Relaxed surfaces of Hf2CO (Fd-3m)

Miller indices refer to the conventional cell with roughly a = 9.2 Å. A slab's termination, or an adsorbate's site, needn't be the most stable one. Unless it was free, the lattice is the bulk crystal's, which may come from another functional.

A (100) slab (8 C, 16 Hf and 8 O atoms), relaxed in RPBE:
32
Lattice="6.5935 0 0 0 6.5935 0 0 0 22.1497" pbc="T T F"
O 4.945 1.622 7.34
O 4.945 4.972 7.34
C 1.648 1.631 7.443
C 1.648 4.962 7.443
Hf 0.105 0 7.459
Hf 3.192 0 7.459
Hf 0.082 3.297 7.652
Hf 3.215 3.297 7.652
O 3.471 0 9.458
O 6.419 0 9.458
Hf 1.648 1.687 9.814
C 3.306 3.297 9.847
C 6.585 3.297 9.847
Hf 1.648 4.907 9.814
Hf 4.945 1.706 10.012
Hf 4.945 4.887 10.012
Hf 3.355 3.297 12.137
Hf 6.536 3.297 12.137
Hf 3.335 0 12.335
Hf 6.555 0 12.335
C 4.945 1.657 12.302
C 4.945 4.936 12.302
O 1.648 1.823 12.691
O 1.648 4.771 12.691
Hf 4.945 1.566 14.497
Hf 4.945 5.027 14.497
C 0.017 0 14.706
C 3.28 0 14.706
Hf 1.648 1.543 14.691
Hf 1.648 5.05 14.691
O 0.026 3.297 14.81
O 3.27 3.297 14.81

A (100) slab with N added as an adsorbate (8 C, 16 Hf, 1 N and 8 O atoms), relaxed in RPBE with the first 16 atoms held:
33
Lattice="6.5935 0 0 0 6.5935 0 0 0 22.1497" pbc="T T F"
O 4.945 1.622 6.09
O 4.945 4.972 6.09
Hf 0.105 0 6.209
Hf 3.192 0 6.209
C 1.648 1.631 6.193
C 1.648 4.962 6.193
Hf 0.082 3.297 6.402
Hf 3.215 3.297 6.402
O 3.471 0 8.208
O 6.419 0 8.208
Hf 1.648 1.687 8.564
C 3.306 3.297 8.597
C 6.585 3.297 8.597
Hf 1.648 4.907 8.564
Hf 4.945 1.706 8.762
Hf 4.945 4.887 8.762
O 1.651 0 9.885
Hf 6.547 3.297 10.901
Hf 3.364 3.297 10.978
Hf 3.392 0 11.105
Hf 6.534 0 11.146
C 4.965 1.658 11.093
C 4.965 4.935 11.093
O 1.627 1.913 11.511
O 1.627 4.68 11.511
Hf 4.935 1.624 13.301
Hf 4.935 4.969 13.301
C 3.305 0 13.437
C 0.051 0 13.472
Hf 1.725 1.603 13.48
Hf 1.725 4.991 13.48
O 0.01 3.297 13.566
N 3.313 3.297 13.586

A (100) slab (12 C, 24 Hf and 12 O atoms), relaxed in r2SCAN:
48
Lattice="6.5137 0 0 0 6.5137 0 0 0 26.6635" pbc="T T F"
C 1.628 1.613 7.503
O 4.885 1.574 7.524
C 1.628 4.901 7.503
O 4.885 4.94 7.524
Hf 0.12 0 7.651
Hf 3.137 0 7.651
Hf 0.092 3.257 7.71
Hf 3.165 3.257 7.71
O 3.412 0 9.695
O 6.358 0 9.695
Hf 1.628 1.667 9.892
Hf 4.885 1.733 9.941
C 0.022 3.257 9.87
C 3.235 3.257 9.87
Hf 1.628 4.847 9.892
Hf 4.885 4.781 9.941
Hf 3.341 3.257 12.095
Hf 6.43 3.257 12.095
Hf 3.312 0 12.227
Hf 6.458 0 12.227
C 4.885 1.615 12.203
C 4.885 4.899 12.203
O 1.628 1.766 12.311
O 1.628 4.748 12.311
Hf 4.885 1.573 14.437
O 0.137 3.257 14.352
O 3.12 3.257 14.352
Hf 4.885 4.941 14.437
C 3.271 0 14.46
C 6.5 0 14.46
Hf 1.628 1.544 14.568
Hf 1.628 4.969 14.568
Hf 0.104 0 16.722
Hf 3.153 0 16.722
C 1.628 1.651 16.793
Hf 0.038 3.257 16.772
Hf 3.219 3.257 16.772
C 1.628 4.863 16.793
O 4.885 1.473 16.969
O 4.885 5.041 16.969
Hf 1.628 1.72 18.953
Hf 4.885 1.748 19.013
Hf 1.628 4.794 18.953
Hf 4.885 4.765 19.013
O 3.312 0 19.14
O 6.459 0 19.14
C 3.272 3.257 19.161
C 6.498 3.257 19.161

A (111) slab (8 C, 16 Hf and 8 O atoms), relaxed in r2SCAN with the first 16 atoms held:
32
Lattice="6.5137 0 0 -3.2569 5.641 0 0 0 24.2643" pbc="T T F"
C 0 0 10.159
C 3.257 0 10.159
C -1.628 2.821 10.159
O 1.628 2.821 10.159
Hf 1.628 0.819 11.446
Hf 4.885 0.94 11.36
Hf -0.105 3.821 11.446
Hf 3.362 3.821 11.446
O 0 1.88 12.818
O 3.257 1.88 12.818
C -1.628 4.701 12.818
O 1.628 4.701 12.818
Hf -1.628 2.942 14.191
Hf -3.152 5.58 14.191
Hf -0.105 5.58 14.191
Hf 1.628 2.821 14.277
C 4.885 0.94 7.675
O 1.628 0.945 7.857
O 0.004 3.758 7.857
O 3.253 3.758 7.857
Hf -0.064 1.843 8.634
Hf 3.321 1.843 8.634
Hf 1.628 4.775 8.634
Hf -1.628 4.701 8.754
O 4.885 0.94 15.234
C 1.628 0.943 15.472
C 0.002 3.759 15.472
C 3.255 3.759 15.472
Hf 0.055 1.912 16.754
Hf 3.202 1.912 16.754
Hf 1.628 4.638 16.754
Hf -1.628 4.701 16.77

A (311) slab (16 C, 32 Hf and 16 O atoms), relaxed in r2SCAN with the first 25 atoms held:
64
Lattice="6.5137 0 0 -3.2569 10.8018 0 0 0 26.7369" pbc="T T F"
Hf -0.105 9.852 11.532
Hf 3.362 9.852 11.532
Hf 4.885 4.546 11.576
Hf 1.628 4.482 11.711
C 1.628 0.491 12.293
O 4.885 0.491 12.293
C 0 5.892 12.293
C 3.257 5.892 12.293
Hf -1.628 7.301 12.876
Hf 1.628 7.238 13.01
Hf 0.105 1.932 13.055
Hf 3.152 1.932 13.055
C 1.628 3.437 13.682
O 4.885 3.437 13.682
O 0 8.838 13.682
O 3.257 8.838 13.682
Hf 0.105 4.942 14.309
Hf 3.152 4.942 14.309
Hf -1.628 10.438 14.354
Hf 1.628 10.374 14.488
C 0 0.982 15.071
C 3.257 0.982 15.071
O -1.628 6.383 15.071
C 1.628 6.383 15.071
Hf 1.628 2.392 15.653
Hf -0.047 1.009 7.603
Hf 3.328 1.059 7.602
C 4.892 2.527 8.117
O 1.63 2.569 8.222
O 0.128 8.042 8.464
Hf 1.622 9.449 8.701
Hf -1.569 9.319 8.839
Hf -0.116 3.87 8.99
Hf 3.372 3.879 8.975
C 4.866 5.4 9.416
O 1.637 5.314 9.508
C -3.24 10.794 9.532
C 0.002 10.789 9.523
Hf -0.119 6.808 10.145
Hf 1.626 1.354 10.231
Hf 4.904 1.386 10.158
Hf 3.317 6.789 10.226
O -0.014 2.938 10.923
O 3.263 2.957 10.906
C -1.627 8.337 10.882
O 1.611 8.43 11.074
Hf 3.145 7.849 15.74
Hf 0.119 7.848 15.762
Hf 4.887 2.41 15.916
O 3.34 4.012 16.344
O -0.076 4.012 16.369
O -1.634 9.219 16.378
C 1.653 9.37 16.47
Hf -1.594 5.547 17.05
Hf 1.629 5.511 17.051
Hf 3.305 0.154 17.186
Hf 6.411 0.159 17.345
O 1.614 1.283 17.539
C 4.847 1.433 17.72
C 3.294 6.819 17.817
C -0.005 6.811 17.853
Hf -1.654 8.301 18.322
Hf 1.672 8.319 18.371
O 3.343 9.546 18.946

A (211) slab (24 C, 48 Hf and 24 O atoms), relaxed in r2SCAN with the first 40 atoms held:
96
Lattice="6.5137 0 0 0 15.9553 0 0 0 28.1017" pbc="T T F"
Hf 1.628 11.924 12.019
C 1.628 0 12.14
O 4.885 0 12.14
Hf 4.885 4.118 12.14
O 1.628 7.978 12.14
C 4.885 7.978 12.14
Hf 4.885 11.838 12.14
Hf 1.628 4.032 12.262
Hf 3.362 9.35 13.02
Hf 6.409 9.35 13.02
Hf 0.105 1.287 13.141
Hf 3.152 1.287 13.141
C 0 5.318 13.08
C 3.257 5.318 13.08
O 0 13.296 13.08
O 3.257 13.296 13.08
Hf 4.885 6.605 13.899
C 1.628 2.659 14.02
O 4.885 2.659 14.02
Hf 1.628 6.519 14.02
O 1.628 10.637 14.02
C 4.885 10.637 14.02
Hf 1.628 14.754 14.02
Hf 4.885 14.669 14.142
Hf 0.105 4.032 14.9
Hf 3.152 4.032 14.9
C 0 0 14.961
C 3.257 0 14.961
O 0 7.978 14.961
O 3.257 7.978 14.961
Hf 3.362 11.924 15.021
Hf 6.409 11.924 15.021
Hf 1.628 1.287 15.779
Hf 4.885 1.201 15.901
C 1.628 5.318 15.901
O 4.885 5.318 15.901
Hf 4.885 9.436 15.901
O 1.628 13.296 15.901
C 4.885 13.296 15.901
Hf 1.628 9.35 16.022
Hf 3.313 1.322 7.596
Hf 6.458 1.322 7.596
Hf 4.885 14.774 8.317
C 4.885 2.716 8.388
Hf 1.628 14.674 8.405
O 1.628 2.763 8.486
C 3.26 15.945 9.327
C 6.511 15.945 9.327
Hf 3.372 3.907 9.446
Hf 6.399 3.907 9.446
Hf 0.047 11.966 9.371
Hf 3.21 11.966 9.371
Hf 1.628 1.207 10.248
Hf 4.885 1.245 10.189
C 4.885 5.332 10.154
O 1.628 5.195 10.266
Hf 4.885 9.31 10.308
Hf 1.628 9.383 10.294
C 1.628 13.293 10.257
O 4.885 13.343 10.514
Hf 0.085 14.651 11.11
Hf 3.172 14.651 11.11
O 3.26 2.672 11.19
O 6.511 2.672 11.19
Hf 3.329 6.583 11.169
Hf 6.441 6.583 11.169
C 0.002 10.635 11.196
C 3.255 10.635 11.196
O 3.331 2.751 16.727
O 6.439 2.751 16.727
Hf 0.116 6.607 16.808
Hf 3.141 6.607 16.808
C 0.005 10.633 16.862
C 3.252 10.633 16.862
Hf 3.315 14.756 17.015
Hf 6.455 14.756 17.015
O 1.628 15.865 17.456
C 4.885 0.012 17.576
Hf 1.628 4.094 17.682
Hf 4.885 4.102 17.683
O 4.885 7.844 17.707
C 1.628 8.004 17.787
Hf 4.885 11.983 17.847
Hf 1.628 11.967 17.999
O 0.004 13.194 18.383
O 3.253 13.194 18.383
C 3.284 5.217 18.681
C 6.486 5.217 18.681
Hf 0.087 9.4 18.921
Hf 3.17 9.4 18.921
O 4.885 10.479 19.331
Hf 4.885 6.605 19.448
Hf 1.628 6.648 19.472
C 1.628 10.582 19.534
O 3.315 7.736 20.219
O 6.456 7.736 20.219

A (110) slab (16 C, 32 Hf and 16 O atoms), relaxed in r2SCAN:
64
Lattice="6.5137 0 0 0 9.2118 0 0 0 28.0274" pbc="T T F"
C 1.628 2.011 7.543
Hf 1.628 9.143 7.641
Hf 4.885 0.018 7.698
O 4.885 2.099 7.8
Hf 0.112 2.386 8.911
Hf 3.145 2.386 8.911
Hf 3.329 6.847 9.123
Hf 6.442 6.847 9.123
C 3.27 0.028 9.164
C 6.5 0.028 9.164
O 3.27 4.645 9.274
O 6.5 4.645 9.274
Hf 1.628 0.079 10.646
C 1.628 2.344 10.689
C 4.885 6.909 10.739
Hf 4.885 9.127 10.682
Hf 1.628 4.57 10.82
Hf 4.885 4.666 10.839
O 4.885 2.256 10.887
O 1.628 7.006 10.907
O 0.007 0.041 12.383
O 3.25 0.041 12.383
Hf 0.09 2.415 12.369
Hf 3.167 2.415 12.369
C 0.002 4.625 12.396
C 3.255 4.625 12.396
Hf 3.354 6.846 12.386
Hf 6.416 6.846 12.386
Hf 1.628 4.55 13.923
Hf 4.885 4.689 13.931
C 1.628 2.312 13.996
O 4.885 2.302 13.996
O 1.628 6.908 14.031
C 4.885 6.918 14.031
Hf 1.628 0.083 14.097
Hf 4.885 9.156 14.104
C 3.259 0.019 15.632
C 6.512 0.019 15.632
Hf 0.097 2.24 15.642
Hf 3.159 2.24 15.642
O 3.263 4.647 15.645
O 6.507 4.647 15.645
Hf 3.346 7.021 15.659
Hf 6.424 7.021 15.659
O 4.885 2.401 17.12
O 1.628 6.862 17.14
Hf 1.628 0.061 17.188
Hf 4.885 9.176 17.208
C 1.628 2.303 17.288
Hf 1.628 4.521 17.345
C 4.885 6.95 17.338
Hf 4.885 4.685 17.381
O 0.013 0.039 18.754
O 3.244 0.039 18.754
Hf 0.072 2.241 18.904
Hf 3.185 2.241 18.904
C 0.013 4.634 18.863
C 3.244 4.634 18.863
Hf 3.369 6.992 19.116
Hf 6.402 6.992 19.116
O 1.628 6.705 20.227
Hf 1.628 4.624 20.329
Hf 4.885 4.537 20.386
C 4.885 6.617 20.485
